Relaxed structures: Im-3m Cs(111) on R-3m B(10-11)

1 cell of Cs(111) on 3 of B(10-11), with [1-10] along [2-31-1]; the film is strained by +1.1% and −2.7% in the plane and +0.8% along its normal. The learned potential PET-MAD placed the film on the substrate, for up to three pairs of terminations. DFT then relaxed up to 6 Å on each side of the interface, with the rest of the substrate held and the rest of the film rigid, and the same atoms of each slab alone.

The interface (B144Cs7), relaxed in r2SCAN+rVV10:
151
Lattice="-7.344 -4.4025 0 7.344 -4.4025 0 0 0 40.32" pbc="T T F"
B -2.446 -6.132 6.621
B 2.45 -6.132 6.621
B -4.895 -3.325 6.573
B 0.001 -3.325 6.573
B 4.897 -3.325 6.573
B 0.002 -1.73 6.621
B -0.899 -6.924 7.011
B 0.896 -6.925 7.009
B -3.347 -2.522 7.011
B -1.552 -2.523 7.009
B 1.549 -2.522 7.011
B 3.344 -2.523 7.009
B -3.322 -5.492 7.935
B -1.572 -5.492 7.936
B 1.574 -5.492 7.935
B 3.324 -5.492 7.936
B -5.786 -3.996 7.869
B -4.008 -3.996 7.87
B -0.89 -3.996 7.869
B 0.888 -3.996 7.87
B 4.006 -3.996 7.869
B 5.784 -3.996 7.87
B -0.874 -1.09 7.935
B 0.876 -1.09 7.936
B -1.005 -6.967 8.801
B 1.007 -6.967 8.801
B -3.453 -2.564 8.801
B -1.441 -2.565 8.801
B 1.443 -2.564 8.801
B 3.455 -2.565 8.801
B -4.896 -3.492 9.285
B 0 -3.492 9.285
B 4.896 -3.492 9.285
B -2.448 -6.112 9.371
B 2.448 -6.112 9.371
B 0 -1.71 9.371
B 0.001 -6.441 10.407
B -2.447 -2.038 10.407
B 2.449 -2.038 10.407
B -4.896 -4.636 10.501
B 0 -4.636 10.501
B 4.896 -4.636 10.501
B -3.453 -5.583 10.984
B -1.443 -5.583 10.984
B 1.443 -5.583 10.984
B 3.453 -5.583 10.984
B -1.005 -1.181 10.984
B 1.005 -1.181 10.984
B -0.871 -7.053 11.831
B 0.871 -7.053 11.831
B -3.319 -2.65 11.831
B -1.577 -2.65 11.831
B 1.577 -2.65 11.831
B 3.319 -2.65 11.831
B -5.767 -4.156 11.911
B -4.025 -4.156 11.911
B -0.871 -4.156 11.911
B 0.871 -4.156 11.911
B 4.025 -4.156 11.911
B 5.767 -4.156 11.911
B -3.453 -5.625 12.758
B -1.443 -5.625 12.758
B 1.443 -5.625 12.758
B 3.453 -5.625 12.758
B -1.005 -1.223 12.758
B 1.005 -1.223 12.758
B 0 -6.568 13.259
B -2.448 -2.166 13.259
B 2.448 -2.166 13.259
B -4.896 -4.781 13.351
B 0 -4.781 13.351
B 4.896 -4.781 13.351
B -2.448 -5.066 14.406
B 2.448 -5.066 14.406
B 0 -0.664 14.406
B 0 -7.682 14.498
B -2.448 -3.279 14.498
B 2.448 -3.279 14.498
B -5.901 -4.222 15
B -3.891 -4.222 15
B -1.005 -4.222 15
B 1.005 -4.222 15
B 3.891 -4.222 15
B 5.901 -4.222 15
B -3.319 -5.691 15.846
B -1.577 -5.691 15.846
B 1.577 -5.691 15.846
B 3.319 -5.691 15.846
B -0.871 -1.289 15.846
B 0.871 -1.289 15.846
B -0.871 -7.197 15.926
B 0.871 -7.197 15.926
B -3.319 -2.795 15.926
B -1.577 -2.795 15.926
B 1.577 -2.795 15.926
B 3.319 -2.795 15.926
B -5.901 -4.264 16.773
B -3.891 -4.264 16.773
B -1.005 -4.264 16.773
B 1.005 -4.264 16.773
B 3.891 -4.264 16.773
B 5.901 -4.264 16.773
B -2.448 -5.204 17.275
B 2.448 -5.203 17.275
B 0 -0.801 17.275
B 0 -7.818 17.365
B -2.448 -3.416 17.365
B 2.448 -3.415 17.366
B -4.898 -3.699 18.413
B -0.001 -3.698 18.413
B 4.895 -3.697 18.413
B -2.449 -6.321 18.515
B 2.447 -6.323 18.514
B -0.001 -1.92 18.513
B -1.008 -7.26 18.978
B 1.006 -7.26 18.977
B -3.457 -2.858 18.976
B -1.442 -2.858 18.976
B 1.44 -2.856 18.977
B 3.454 -2.856 18.978
B -3.333 -5.824 19.941
B -1.566 -5.824 19.941
B 1.562 -5.823 19.938
B 3.332 -5.823 19.939
B -5.773 -4.324 19.864
B -4.023 -4.324 19.863
B -0.875 -4.323 19.864
B 0.874 -4.321 19.863
B 4.02 -4.322 19.863
B 5.77 -4.323 19.864
B -0.886 -1.423 19.939
B 0.883 -1.422 19.94
B -0.914 -7.297 20.749
B 0.913 -7.297 20.747
B -3.364 -2.896 20.745
B -1.536 -2.896 20.746
B 1.534 -2.893 20.749
B 3.361 -2.893 20.749
B -4.897 -3.628 21.157
B -0.001 -3.623 21.152
B 4.895 -3.623 21.151
B -2.45 -6.462 21.34
B 2.446 -6.466 21.328
B -0.002 -2.059 21.338
Cs 4.903 -5.775 23.417
Cs -4.91 -5.8 23.467
Cs 0.005 -5.798 23.461
Cs 3.714 -5.855 28.352
Cs -1.167 -5.848 30.263
Cs 1.315 -1.446 31.95
Cs 3.781 -5.835 33.625

The strained slab of Im-3m Cs(111) alone (Cs7), relaxed in r2SCAN+rVV10:
7
Lattice="-7.344 -4.4025 0 7.344 -4.4025 0 0 0 24" pbc="T T F"
Cs 3.62 -5.84 6.754
Cs -1.289 -5.862 8.472
Cs 1.197 -1.449 10.152
Cs 3.682 -5.87 11.972
Cs -1.199 -5.864 13.884
Cs 1.283 -1.462 15.571
Cs 3.748 -5.85 17.246
